Relaxed point defects in HfSi (Pnma)

Each is one defect in a periodic cell, named by the atoms that it adds and removes. Nearby atoms may have rearranged, and its site needn't be the most stable one. Unless it was free, the lattice is the bulk crystal's, which may come from another functional.

Sb in place of one Hf atom (Hf23SbSi24), relaxed in r2SCAN:
48
Lattice="6.8684 -3.7717 -5.2262 13.7368 -7.5434 0 -6.8684 -7.5434 0" pbc="T T T"
Sb 0.973 -10.37 -4.908
Hf 8.059 -14.142 -4.6
Hf 8.089 -10.363 -4.55
Hf 14.966 -10.377 -4.551
Si 10.01 -16.01 -4.492
Hf 14.965 -14.103 -4.541
Si 10.005 -12.27 -4.489
Si 3.149 -12.248 -4.492
Si 16.908 -12.247 -4.486
Si 3.15 -8.478 -4.486
Si 10.029 -8.502 -4.491
Hf 8.099 -6.628 -4.538
Si 6.57 -12.224 -3.371
Si 13.436 -8.526 -3.37
Hf 11.521 -14.128 -3.251
Si 13.453 -12.248 -3.315
Hf 4.682 -10.356 -3.254
Si -0.274 -8.452 -3.312
Si 6.587 -8.484 -3.314
Hf 11.516 -6.615 -3.282
Si 6.595 -4.737 -3.308
Hf 11.51 -10.39 -3.243
Hf 4.663 -6.59 -3.246
Hf 4.626 -2.812 -3.241
Si 7.09 -14.143 -2.105
Hf 9.104 -16.008 -1.941
Hf 2.235 -12.271 -1.943
Hf 9.099 -12.268 -1.935
Si 0.279 -10.374 -1.872
Si 7.184 -10.372 -1.863
Si 14.058 -10.366 -1.858
Hf 2.233 -8.473 -1.939
Hf 9.118 -8.49 -1.939
Si 0.306 -6.581 -1.862
Si 7.168 -6.618 -1.857
Hf 2.249 -4.711 -1.942
Hf 5.667 -12.254 -0.661
Si 3.738 -10.372 -0.734
Si 10.614 -10.37 -0.692
Hf -1.197 -8.484 -0.65
Hf 12.541 -8.481 -0.661
Si -3.069 -6.584 -0.715
Si 3.734 -6.615 -0.707
Si 10.608 -6.593 -0.714
Si 3.738 -2.822 -0.702
Hf 5.668 -8.498 -0.633
Hf -1.175 -4.689 -0.633
Hf 5.654 -4.727 -0.649

Sb in place of one Si atom (Hf24SbSi23), relaxed in r2SCAN:
48
Lattice="6.8684 -3.7717 -5.2262 13.7368 -7.5434 0 -6.8684 -7.5434 0" pbc="T T T"
Hf 14.952 -14.119 -4.578
Hf 1.2 -10.364 -4.587
Hf 8.076 -10.361 -4.569
Hf 14.962 -10.376 -4.568
Hf 8.093 -6.618 -4.578
Si 10.031 -16.04 -4.5
Si 3.134 -12.254 -4.507
Si 16.888 -12.262 -4.498
Si 10.018 -12.235 -4.499
Si 3.132 -8.478 -4.51
Si 10.011 -8.489 -4.493
Hf 8.152 -14.138 -4.434
Si -0.333 -8.395 -3.416
Si 6.546 -4.801 -3.414
Hf 11.492 -14.114 -3.262
Si 6.57 -12.249 -3.347
Si 13.446 -12.247 -3.344
Hf 4.63 -10.363 -3.27
Hf 11.515 -10.367 -3.263
Si 6.572 -8.487 -3.346
Si 13.454 -8.49 -3.341
Hf 4.627 -6.616 -3.263
Hf 11.516 -6.603 -3.271
Hf 4.64 -2.833 -3.275
Hf 9.107 -16.034 -1.95
Hf 2.314 -12.344 -1.965
Hf 9.089 -12.24 -1.955
Hf 9.107 -8.49 -1.955
Hf 2.302 -8.401 -1.97
Hf 2.245 -4.711 -1.954
Si 7.158 -14.142 -1.868
Si 7.156 -10.362 -1.888
Si 14.045 -10.377 -1.888
Si 0.3 -6.584 -1.888
Si 7.176 -6.611 -1.885
Sb 0.348 -10.369 -1.793
Hf 5.652 -12.249 -0.68
Si 3.727 -10.365 -0.719
Si 10.601 -10.372 -0.726
Hf 5.659 -8.482 -0.658
Hf 12.533 -8.504 -0.678
Si -3.169 -6.573 -0.726
Si 3.728 -6.594 -0.709
Si 10.628 -6.627 -0.714
Hf -1.212 -4.712 -0.661
Si 3.753 -2.828 -0.721
Hf -1.261 -8.397 -0.632
Hf 5.625 -4.794 -0.623

Bi in place of one Hf atom (BiHf23Si24), relaxed in r2SCAN:
48
Lattice="6.8684 -3.7717 -5.2262 13.7368 -7.5434 0 -6.8684 -7.5434 0" pbc="T T T"
Bi 1.05 -10.366 -4.789
Hf 8.06 -14.143 -4.595
Hf 8.081 -10.362 -4.554
Hf 14.966 -10.376 -4.554
Si 10.008 -16.008 -4.501
Hf 14.959 -14.118 -4.547
Si 3.195 -12.282 -4.498
Si 9.998 -12.264 -4.502
Si 16.899 -12.251 -4.49
Si 3.193 -8.451 -4.499
Si 10.021 -8.5 -4.492
Hf 8.097 -6.612 -4.541
Si 6.573 -12.232 -3.369
Si 13.443 -8.523 -3.369
Hf 11.51 -14.11 -3.262
Si 13.454 -12.245 -3.322
Hf 4.685 -10.358 -3.256
Si 6.588 -8.482 -3.317
Si -0.321 -8.425 -3.291
Hf 11.524 -6.627 -3.278
Si 6.554 -4.76 -3.283
Hf 11.51 -10.386 -3.25
Hf 4.653 -6.596 -3.241
Hf 4.618 -2.814 -3.248
Si 7.102 -14.144 -2.089
Hf 9.119 -16.017 -1.955
Hf 9.113 -12.256 -1.952
Hf 2.23 -12.271 -1.948
Si 7.182 -10.373 -1.868
Si 14.06 -10.362 -1.863
Hf 2.223 -8.477 -1.949
Hf 9.115 -8.491 -1.942
Si 0.303 -6.575 -1.864
Si 7.17 -6.624 -1.856
Hf 2.245 -4.711 -1.945
Si 0.26 -10.379 -1.842
Hf 5.65 -12.246 -0.669
Si 3.732 -10.37 -0.741
Si 10.617 -10.361 -0.704
Hf 12.527 -8.488 -0.665
Si -3.054 -6.581 -0.733
Si 3.724 -6.616 -0.712
Si 10.606 -6.594 -0.718
Si 3.744 -2.834 -0.712
Hf -1.195 -8.482 -0.647
Hf 5.663 -8.498 -0.638
Hf -1.171 -4.682 -0.638
Hf 5.65 -4.74 -0.642

Bi in place of one Si atom (BiHf24Si23), relaxed in r2SCAN:
48
Lattice="6.8684 -3.7717 -5.2262 13.7368 -7.5434 0 -6.8684 -7.5434 0" pbc="T T T"
Hf 14.951 -14.114 -4.582
Hf 1.198 -10.362 -4.596
Hf 8.074 -10.361 -4.571
Hf 14.965 -10.377 -4.571
Hf 8.096 -6.622 -4.581
Si 10.037 -16.046 -4.502
Si 3.13 -12.253 -4.511
Si 16.888 -12.265 -4.5
Si 10.022 -12.229 -4.501
Si 3.128 -8.475 -4.515
Si 10.009 -8.49 -4.493
Hf 8.182 -14.138 -4.381
Si 6.567 -12.248 -3.352
Si -0.347 -8.379 -3.436
Si 6.537 -4.818 -3.433
Hf 11.488 -14.107 -3.26
Si 13.447 -12.245 -3.346
Hf 4.626 -10.361 -3.271
Hf 11.516 -10.367 -3.261
Si 6.571 -8.488 -3.35
Si 13.456 -8.492 -3.343
Hf 4.622 -6.62 -3.262
Hf 11.517 -6.607 -3.273
Hf 4.631 -2.837 -3.279
Hf 2.343 -12.374 -1.972
Hf 9.085 -12.233 -1.955
Hf 9.107 -8.492 -1.956
Hf 2.328 -8.374 -1.979
Hf 2.249 -4.711 -1.954
Hf 9.109 -16.037 -1.948
Si 7.154 -14.143 -1.86
Si 7.151 -10.361 -1.89
Si 14.047 -10.379 -1.889
Si 0.298 -6.582 -1.891
Si 7.176 -6.611 -1.887
Bi 0.369 -10.369 -1.749
Hf 5.647 -12.247 -0.688
Si 3.724 -10.364 -0.719
Si 10.6 -10.372 -0.727
Hf 5.657 -8.481 -0.659
Hf 12.531 -8.511 -0.684
Si -3.182 -6.563 -0.726
Si 3.725 -6.594 -0.703
Si 10.636 -6.637 -0.711
Hf -1.216 -4.71 -0.664
Si 3.761 -2.829 -0.721
Hf -1.285 -8.368 -0.627
Hf 5.608 -4.821 -0.613

Ga in place of one Hf atom (GaHf23Si24), relaxed in r2SCAN:
48
Lattice="6.8684 -3.7717 -5.2262 13.7368 -7.5434 0 -6.8684 -7.5434 0" pbc="T T T"
Ga 0.954 -10.363 -4.836
Hf 8.064 -14.142 -4.58
Hf 14.961 -14.116 -4.556
Hf 8.085 -10.367 -4.555
Hf 14.956 -10.369 -4.554
Hf 8.094 -6.618 -4.55
Si 10.012 -16.018 -4.487
Si 10.015 -12.268 -4.485
Si 3.108 -12.216 -4.501
Si 16.9 -12.247 -4.489
Si 3.112 -8.512 -4.499
Si 10.033 -8.493 -4.493
Si 6.573 -12.242 -3.358
Si 13.437 -8.501 -3.355
Hf 11.532 -14.144 -3.252
Si 13.455 -12.252 -3.318
Hf 4.681 -10.364 -3.255
Si -0.238 -8.493 -3.343
Si 6.585 -8.483 -3.321
Hf 4.667 -6.586 -3.258
Hf 11.519 -6.599 -3.272
Si 6.627 -4.696 -3.343
Hf 4.635 -2.814 -3.252
Hf 11.515 -10.381 -3.248
Si 7.129 -14.139 -1.993
Hf 9.094 -16.011 -1.933
Hf 2.234 -12.261 -1.946
Hf 9.097 -12.269 -1.933
Si 0.302 -10.371 -1.873
Si 7.179 -10.375 -1.876
Si 14.047 -10.366 -1.864
Hf 2.238 -8.488 -1.947
Hf 9.113 -8.489 -1.943
Si 0.311 -6.594 -1.876
Si 7.17 -6.608 -1.877
Hf 2.245 -4.711 -1.944
Hf 5.676 -12.264 -0.652
Si 3.752 -10.376 -0.724
Si 10.611 -10.373 -0.695
Hf -1.199 -8.486 -0.661
Si -3.115 -6.592 -0.723
Si 3.736 -6.612 -0.713
Si 10.601 -6.593 -0.711
Hf 5.663 -4.717 -0.665
Si 3.734 -2.817 -0.702
Hf 5.674 -8.494 -0.639
Hf 12.546 -8.469 -0.65
Hf -1.19 -4.707 -0.638

Ga in place of one Si atom (GaHf24Si23), relaxed in r2SCAN:
48
Lattice="6.8684 -3.7717 -5.2262 13.7368 -7.5434 0 -6.8684 -7.5434 0" pbc="T T T"
Hf 14.947 -14.139 -4.569
Hf 1.218 -10.367 -4.588
Hf 8.077 -10.371 -4.568
Hf 14.947 -10.367 -4.57
Hf 8.081 -6.6 -4.568
Si 10.013 -16.027 -4.5
Hf 8.097 -14.138 -4.524
Si 3.143 -12.256 -4.504
Si 10.017 -12.252 -4.499
Si 16.877 -12.255 -4.5
Si 3.144 -8.479 -4.502
Si 10.011 -8.484 -4.5
Hf 11.514 -14.14 -3.27
Si 6.575 -12.253 -3.336
Si 13.449 -12.255 -3.337
Hf 4.64 -10.365 -3.271
Hf 11.514 -10.369 -3.268
Si -0.288 -8.488 -3.338
Si 6.578 -8.481 -3.339
Si 13.447 -8.483 -3.336
Hf 4.643 -6.594 -3.27
Hf 11.514 -6.599 -3.271
Si 6.582 -4.706 -3.338
Hf 4.623 -2.827 -3.281
Hf 9.102 -16.028 -1.954
Hf 2.259 -12.281 -1.961
Hf 9.1 -12.254 -1.955
Hf 2.259 -8.46 -1.959
Hf 9.099 -8.486 -1.956
Hf 2.235 -4.712 -1.953
Si 7.164 -14.141 -1.881
Ga 0.313 -10.37 -1.852
Si 7.164 -10.371 -1.886
Si 14.038 -10.37 -1.886
Si 0.299 -6.601 -1.887
Si 7.166 -6.597 -1.886
Hf 5.665 -12.253 -0.656
Si 3.725 -10.372 -0.727
Si 10.602 -10.369 -0.725
Hf 5.667 -8.489 -0.656
Hf 12.535 -8.487 -0.657
Si -3.139 -6.592 -0.728
Si 3.735 -6.6 -0.724
Si 10.607 -6.604 -0.727
Hf -1.201 -4.709 -0.658
Si 3.747 -2.827 -0.73
Hf -1.22 -8.46 -0.645
Hf 5.65 -4.736 -0.643

Zn in place of one Hf atom (Hf23Si24Zn), relaxed in r2SCAN:
48
Lattice="6.8684 -3.7717 -5.2262 13.7368 -7.5434 0 -6.8684 -7.5434 0" pbc="T T T"
Zn 0.906 -10.373 -4.782
Hf 8.07 -14.141 -4.57
Hf 14.961 -14.13 -4.56
Hf 8.084 -10.368 -4.557
Hf 14.957 -10.367 -4.557
Hf 8.095 -6.604 -4.555
Si 10.013 -16.019 -4.49
Si 10.019 -12.263 -4.489
Si 16.894 -12.251 -4.492
Si 3.114 -12.216 -4.508
Si 3.111 -8.517 -4.506
Si 10.031 -8.486 -4.494
Hf 11.531 -14.142 -3.254
Si 13.458 -12.253 -3.323
Si 6.581 -12.248 -3.345
Hf 4.676 -10.366 -3.251
Si -0.245 -8.496 -3.343
Si 6.587 -8.481 -3.326
Si 13.443 -8.493 -3.346
Hf 4.662 -6.593 -3.261
Hf 11.524 -6.596 -3.269
Si 6.615 -4.695 -3.343
Hf 4.637 -2.817 -3.259
Hf 11.518 -10.376 -3.249
Hf 9.105 -16.021 -1.944
Si 7.146 -14.142 -1.949
Hf 2.236 -12.257 -1.948
Hf 9.107 -12.265 -1.943
Si 0.317 -10.368 -1.876
Si 7.178 -10.374 -1.876
Si 14.047 -10.369 -1.867
Hf 2.241 -8.485 -1.948
Hf 9.112 -8.491 -1.944
Si 0.313 -6.595 -1.88
Si 7.172 -6.603 -1.883
Hf 2.245 -4.707 -1.947
Hf 5.664 -12.258 -0.655
Si 3.748 -10.371 -0.722
Si 10.609 -10.379 -0.697
Hf -1.19 -8.487 -0.659
Hf 12.53 -8.48 -0.654
Si -3.125 -6.595 -0.725
Si 3.738 -6.606 -0.716
Si 10.6 -6.594 -0.716
Hf 5.67 -4.71 -0.665
Si 3.741 -2.816 -0.708
Hf 5.674 -8.489 -0.645
Hf -1.187 -4.71 -0.642

Zn in place of one Si atom (Hf24Si23Zn), relaxed in r2SCAN:
48
Lattice="6.8684 -3.7717 -5.2262 13.7368 -7.5434 0 -6.8684 -7.5434 0" pbc="T T T"
Hf 14.947 -14.142 -4.567
Hf 1.224 -10.367 -4.595
Hf 8.079 -10.373 -4.569
Hf 14.946 -10.365 -4.573
Hf 8.078 -6.598 -4.566
Si 10.011 -16.025 -4.499
Hf 8.091 -14.137 -4.531
Si 3.146 -12.258 -4.505
Si 10.019 -12.255 -4.497
Si 16.875 -12.253 -4.501
Si 3.147 -8.478 -4.5
Si 10.013 -8.482 -4.503
Hf 11.52 -14.145 -3.271
Si 6.578 -12.254 -3.333
Si 13.452 -12.256 -3.335
Hf 4.639 -10.365 -3.27
Hf 11.514 -10.369 -3.269
Si -0.274 -8.509 -3.316
Si 6.58 -8.481 -3.337
Si 13.449 -8.482 -3.333
Hf 4.646 -6.59 -3.271
Hf 11.515 -6.599 -3.271
Si 6.594 -4.685 -3.317
Hf 4.612 -2.828 -3.286
Hf 9.102 -16.027 -1.953
Hf 2.254 -12.276 -1.961
Hf 9.102 -12.256 -1.955
Hf 2.258 -8.466 -1.957
Hf 9.096 -8.485 -1.957
Hf 2.233 -4.711 -1.952
Si 7.16 -14.14 -1.881
Zn 0.294 -10.371 -1.88
Si 7.163 -10.373 -1.886
Si 14.035 -10.367 -1.886
Si 0.296 -6.605 -1.89
Si 7.161 -6.593 -1.89
Hf 5.666 -12.251 -0.651
Si 3.719 -10.373 -0.729
Si 10.601 -10.368 -0.725
Hf 5.667 -8.492 -0.655
Hf 12.535 -8.485 -0.653
Si -3.135 -6.595 -0.727
Si 3.736 -6.602 -0.727
Si 10.603 -6.6 -0.731
Hf -1.2 -4.708 -0.658
Si 3.752 -2.827 -0.735
Hf -1.217 -8.466 -0.643
Hf 5.651 -4.732 -0.641

Al in place of one Hf atom (AlHf23Si24), relaxed in r2SCAN:
48
Lattice="6.8684 -3.7717 -5.2262 13.7368 -7.5434 0 -6.8684 -7.5434 0" pbc="T T T"
Al 1.101 -10.371 -4.714
Hf 8.062 -14.144 -4.57
Hf 14.948 -14.129 -4.564
Hf 8.073 -10.37 -4.564
Hf 14.943 -10.372 -4.562
Hf 8.082 -6.61 -4.56
Si 10.001 -16.025 -4.495
Si 10.007 -12.266 -4.493
Si 16.884 -12.252 -4.496
Si 3.113 -12.232 -4.506
Si 3.113 -8.507 -4.506
Si 10.019 -8.491 -4.497
Si -0.258 -8.507 -3.352
Si 6.604 -4.69 -3.354
Hf 11.521 -14.15 -3.263
Si 6.571 -12.252 -3.345
Si 13.444 -12.257 -3.328
Hf 4.66 -10.369 -3.262
Hf 11.508 -10.379 -3.259
Si 6.575 -8.484 -3.331
Si 13.435 -8.492 -3.344
Hf 4.652 -6.591 -3.267
Hf 11.514 -6.597 -3.268
Hf 4.628 -2.82 -3.261
Hf 2.227 -12.254 -1.96
Hf 2.228 -8.496 -1.959
Hf 2.233 -4.714 -1.951
Hf 9.091 -16.02 -1.939
Si 7.151 -14.143 -1.921
Hf 9.095 -12.27 -1.938
Si 0.293 -10.373 -1.875
Si 7.168 -10.377 -1.883
Si 14.035 -10.371 -1.873
Hf 9.102 -8.49 -1.949
Si 0.301 -6.601 -1.885
Si 7.165 -6.604 -1.888
Si 3.744 -10.379 -0.726
Si 10.603 -10.371 -0.71
Hf -1.207 -8.489 -0.661
Si -3.128 -6.599 -0.732
Si 3.728 -6.611 -0.723
Si 10.593 -6.595 -0.72
Hf 5.661 -4.719 -0.667
Si 3.728 -2.825 -0.715
Hf 5.673 -12.273 -0.649
Hf 5.666 -8.493 -0.649
Hf 12.537 -8.469 -0.65
Hf -1.204 -4.712 -0.646

Al in place of one Si atom (AlHf24Si23), relaxed in r2SCAN:
48
Lattice="6.8684 -3.7717 -5.2262 13.7368 -7.5434 0 -6.8684 -7.5434 0" pbc="T T T"
Hf 14.947 -14.136 -4.571
Hf 1.219 -10.368 -4.589
Hf 8.079 -10.367 -4.567
Hf 14.95 -10.369 -4.569
Hf 8.08 -6.603 -4.57
Si 10.014 -16.027 -4.5
Hf 8.095 -14.136 -4.518
Si 3.144 -12.26 -4.506
Si 16.878 -12.257 -4.5
Si 10.017 -12.249 -4.499
Si 3.143 -8.479 -4.505
Si 10.013 -8.481 -4.5
Hf 11.512 -14.136 -3.274
Si 6.574 -12.25 -3.332
Si 13.45 -12.254 -3.336
Hf 4.637 -10.365 -3.271
Hf 11.514 -10.369 -3.268
Si -0.285 -8.486 -3.334
Si 6.577 -8.482 -3.337
Si 13.448 -8.484 -3.33
Hf 4.641 -6.598 -3.27
Hf 11.515 -6.599 -3.269
Si 6.585 -4.708 -3.334
Hf 4.623 -2.828 -3.285
Hf 9.103 -16.028 -1.953
Hf 2.261 -12.292 -1.961
Hf 9.099 -12.254 -1.956
Hf 2.261 -8.451 -1.96
Hf 9.099 -8.488 -1.956
Hf 2.235 -4.709 -1.952
Si 7.16 -14.14 -1.877
Al 0.303 -10.37 -1.868
Si 7.164 -10.371 -1.885
Si 14.039 -10.369 -1.885
Si 0.299 -6.596 -1.888
Si 7.166 -6.603 -1.886
Hf 5.661 -12.248 -0.657
Si 3.714 -10.371 -0.729
Si 10.602 -10.37 -0.726
Hf 5.665 -8.493 -0.656
Hf 12.535 -8.49 -0.657
Si -3.138 -6.592 -0.729
Si 3.735 -6.598 -0.724
Si 10.608 -6.607 -0.726
Hf -1.2 -4.708 -0.658
Si 3.757 -2.827 -0.734
Hf -1.218 -8.451 -0.642
Hf 5.653 -4.745 -0.639

Ir in place of one Hf atom (Hf23IrSi24), relaxed in r2SCAN:
48
Lattice="6.8684 -3.7717 -5.2262 13.7368 -7.5434 0 -6.8684 -7.5434 0" pbc="T T T"
Ir 1.539 -10.423 -4.804
Hf 14.93 -14.106 -4.559
Hf 8.058 -10.382 -4.562
Hf 14.926 -10.356 -4.565
Hf 8.065 -6.622 -4.562
Si 10.005 -16.021 -4.51
Hf 8.074 -14.137 -4.545
Si 3.114 -12.269 -4.518
Si 16.866 -12.251 -4.495
Si 10.018 -12.25 -4.5
Si 3.078 -8.493 -4.517
Si 10.009 -8.485 -4.491
Si -0.228 -8.544 -3.381
Si 6.65 -4.629 -3.394
Hf 11.504 -14.146 -3.262
Si 6.574 -12.267 -3.314
Si 13.425 -12.249 -3.322
Hf 4.636 -10.374 -3.257
Si 6.562 -8.485 -3.326
Si 13.447 -8.466 -3.316
Hf 4.644 -6.583 -3.26
Hf 11.505 -10.361 -3.241
Hf 11.514 -6.6 -3.246
Hf 4.592 -2.82 -3.238
Hf 9.117 -16.064 -1.973
Hf 2.23 -12.251 -1.96
Hf 9.11 -12.233 -1.967
Hf 2.221 -8.483 -1.955
Hf 2.222 -4.71 -1.952
Si 0.309 -10.363 -1.866
Si 7.168 -10.371 -1.866
Si 14.023 -10.371 -1.864
Hf 9.092 -8.48 -1.949
Si 0.27 -6.605 -1.898
Si 7.148 -6.578 -1.906
Si 7.228 -14.147 -1.796
Si 3.736 -10.368 -0.722
Si 10.583 -10.367 -0.699
Hf -1.219 -8.493 -0.654
Hf 5.662 -8.485 -0.652
Hf 12.521 -8.467 -0.652
Si -3.13 -6.603 -0.741
Si 3.725 -6.596 -0.722
Si 10.591 -6.594 -0.707
Hf 5.668 -4.702 -0.667
Si 3.72 -2.833 -0.701
Hf 5.663 -12.265 -0.649
Hf -1.232 -4.713 -0.635

Ir in place of one Si atom (Hf24IrSi23), relaxed in r2SCAN:
48
Lattice="6.8684 -3.7717 -5.2262 13.7368 -7.5434 0 -6.8684 -7.5434 0" pbc="T T T"
Hf 8.067 -14.138 -4.601
Hf 14.957 -14.139 -4.561
Hf 1.207 -10.365 -4.598
Hf 8.087 -10.363 -4.565
Hf 14.952 -10.376 -4.567
Hf 8.086 -6.597 -4.563
Si 10.013 -16.021 -4.509
Si 10.019 -12.26 -4.501
Si 16.881 -12.254 -4.501
Si 3.142 -12.248 -4.506
Si 3.143 -8.48 -4.499
Si 10.018 -8.485 -4.499
Hf 11.52 -14.134 -3.258
Si 6.584 -12.255 -3.334
Si 13.454 -12.251 -3.329
Hf 4.653 -10.364 -3.268
Hf 11.51 -10.37 -3.26
Si -0.28 -8.484 -3.326
Si 6.583 -8.483 -3.331
Si 13.448 -8.483 -3.335
Hf 4.645 -6.6 -3.257
Hf 11.509 -6.594 -3.263
Si 6.586 -4.711 -3.331
Hf 4.617 -2.826 -3.287
Hf 9.113 -16.024 -1.955
Hf 2.226 -12.252 -1.969
Hf 9.105 -12.254 -1.955
Hf 2.229 -8.496 -1.961
Hf 9.099 -8.499 -1.96
Hf 2.245 -4.702 -1.951
Si 7.161 -14.142 -1.888
Ir 0.241 -10.372 -1.901
Si 7.172 -10.377 -1.875
Si 14.042 -10.364 -1.88
Si 0.303 -6.575 -1.885
Si 7.169 -6.621 -1.884
Hf 5.676 -12.264 -0.656
Si 3.748 -10.374 -0.723
Si 10.601 -10.368 -0.712
Hf 12.536 -8.482 -0.66
Si -3.136 -6.584 -0.724
Si 3.729 -6.614 -0.717
Si 10.596 -6.599 -0.732
Si 3.737 -2.826 -0.711
Hf -1.205 -8.462 -0.649
Hf 5.68 -8.499 -0.644
Hf -1.198 -4.698 -0.649
Hf 5.661 -4.735 -0.647

In in place of one Hf atom (Hf23InSi24), relaxed in r2SCAN:
48
Lattice="6.8684 -3.7717 -5.2262 13.7368 -7.5434 0 -6.8684 -7.5434 0" pbc="T T T"
In 1.104 -10.368 -4.695
Hf 8.059 -14.146 -4.578
Hf 14.95 -14.137 -4.562
Hf 8.07 -10.368 -4.561
Hf 14.948 -10.373 -4.56
Hf 8.087 -6.601 -4.554
Si 9.998 -16.019 -4.5
Si 3.173 -12.268 -4.511
Si 9.998 -12.263 -4.501
Si 16.882 -12.254 -4.496
Si 3.169 -8.473 -4.515
Si 10.016 -8.495 -4.496
Si 6.57 -12.245 -3.353
Si 13.437 -8.508 -3.352
Hf 11.512 -14.126 -3.269
Si 13.449 -12.252 -3.327
Hf 4.671 -10.367 -3.258
Hf 11.507 -10.382 -3.257
Si -0.311 -8.46 -3.312
Si 6.579 -8.484 -3.326
Hf 4.646 -6.598 -3.254
Hf 11.518 -6.614 -3.268
Si 6.557 -4.734 -3.309
Hf 4.613 -2.818 -3.26
Si 7.124 -14.143 -2
Hf 2.219 -12.256 -1.965
Hf 2.216 -8.5 -1.969
Hf 2.234 -4.713 -1.95
Hf 9.106 -16.02 -1.947
Hf 9.106 -12.264 -1.95
Si 7.171 -10.378 -1.881
Si 14.044 -10.366 -1.871
Hf 9.103 -8.493 -1.949
Si 0.302 -6.589 -1.879
Si 7.167 -6.618 -1.876
Si 0.271 -10.379 -1.845
Hf 5.657 -12.263 -0.656
Si 3.738 -10.376 -0.734
Si 10.609 -10.362 -0.713
Hf -1.2 -8.487 -0.657
Hf 12.528 -8.475 -0.652
Si -3.087 -6.591 -0.75
Si 3.719 -6.618 -0.722
Si 10.591 -6.594 -0.72
Hf 5.654 -4.734 -0.657
Si 3.736 -2.836 -0.718
Hf 5.663 -8.497 -0.647
Hf -1.188 -4.697 -0.646

In in place of one Si atom (Hf24InSi23), relaxed in r2SCAN:
48
Lattice="6.8684 -3.7717 -5.2262 13.7368 -7.5434 0 -6.8684 -7.5434 0" pbc="T T T"
Hf 14.948 -14.126 -4.577
Hf 1.213 -10.365 -4.611
Hf 8.074 -10.368 -4.569
Hf 14.955 -10.372 -4.572
Hf 8.088 -6.615 -4.575
Si 10.023 -16.035 -4.503
Si 3.137 -12.257 -4.511
Si 16.88 -12.26 -4.502
Si 10.021 -12.24 -4.501
Si 3.137 -8.475 -4.511
Si 10.01 -8.487 -4.498
Hf 8.143 -14.136 -4.432
Si -0.306 -8.443 -3.376
Si 6.57 -4.753 -3.375
Hf 11.505 -14.124 -3.269
Si 13.451 -12.251 -3.339
Si 6.569 -12.249 -3.338
Hf 4.628 -10.361 -3.273
Hf 11.516 -10.369 -3.265
Si 6.574 -8.484 -3.341
Si 13.453 -8.487 -3.333
Hf 4.634 -6.604 -3.268
Hf 11.517 -6.605 -3.272
Hf 4.61 -2.833 -3.294
Hf 9.106 -16.032 -1.951
Hf 2.31 -12.345 -1.971
Hf 9.091 -12.244 -1.956
Hf 9.099 -8.493 -1.957
Hf 2.304 -8.401 -1.972
Hf 2.242 -4.708 -1.952
Si 7.153 -14.141 -1.87
Si 7.155 -10.369 -1.888
Si 14.043 -10.372 -1.888
Si 0.298 -6.589 -1.891
Si 7.168 -6.608 -1.887
In 0.335 -10.37 -1.801
Hf 5.654 -12.245 -0.669
Si 3.711 -10.37 -0.727
Si 10.6 -10.369 -0.727
Hf 5.661 -8.492 -0.656
Hf 12.534 -8.499 -0.668
Si -3.161 -6.573 -0.731
Si 3.732 -6.598 -0.715
Si 10.622 -6.624 -0.722
Hf -1.206 -4.704 -0.662
Si 3.768 -2.828 -0.732
Hf -1.26 -8.397 -0.627
Hf 5.623 -4.794 -0.617

Ru in place of one Hf atom (Hf23RuSi24), relaxed in r2SCAN:
48
Lattice="6.8684 -3.7717 -5.2262 13.7368 -7.5434 0 -6.8684 -7.5434 0" pbc="T T T"
Hf 8.068 -14.137 -4.56
Hf 14.93 -14.114 -4.574
Ru 1.45 -10.381 -4.608
Hf 8.058 -10.389 -4.571
Hf 14.921 -10.357 -4.57
Hf 8.063 -6.633 -4.575
Si 9.996 -16.027 -4.507
Si 10.016 -12.253 -4.499
Si 16.86 -12.258 -4.501
Si 3.078 -12.25 -4.515
Si 3.074 -8.503 -4.509
Si 10.01 -8.486 -4.498
Si -0.224 -8.548 -3.401
Si 6.647 -4.65 -3.406
Hf 11.5 -14.155 -3.263
Si 6.57 -12.274 -3.323
Si 13.425 -12.257 -3.332
Hf 4.625 -10.381 -3.259
Si 6.559 -8.492 -3.335
Si 13.439 -8.46 -3.324
Hf 4.636 -6.595 -3.271
Hf 11.506 -6.593 -3.259
Hf 4.597 -2.825 -3.252
Hf 11.503 -10.365 -3.249
Hf 9.1 -16.051 -1.965
Hf 2.235 -12.263 -1.959
Hf 9.102 -12.249 -1.963
Hf 2.233 -8.475 -1.953
Hf 9.091 -8.486 -1.957
Hf 2.222 -4.711 -1.96
Si 0.327 -10.367 -1.908
Si 7.165 -10.375 -1.875
Si 14.019 -10.375 -1.873
Si 0.279 -6.611 -1.907
Si 7.15 -6.586 -1.912
Si 7.225 -14.145 -1.763
Hf 5.648 -12.26 -0.66
Si 3.725 -10.369 -0.72
Si 10.581 -10.379 -0.707
Hf -1.212 -8.497 -0.672
Hf 5.659 -8.489 -0.658
Hf 12.514 -8.476 -0.662
Si -3.168 -6.609 -0.714
Si 3.732 -6.59 -0.726
Si 10.59 -6.603 -0.714
Hf 5.676 -4.697 -0.685
Si 3.718 -2.827 -0.708
Hf -1.234 -4.73 -0.646
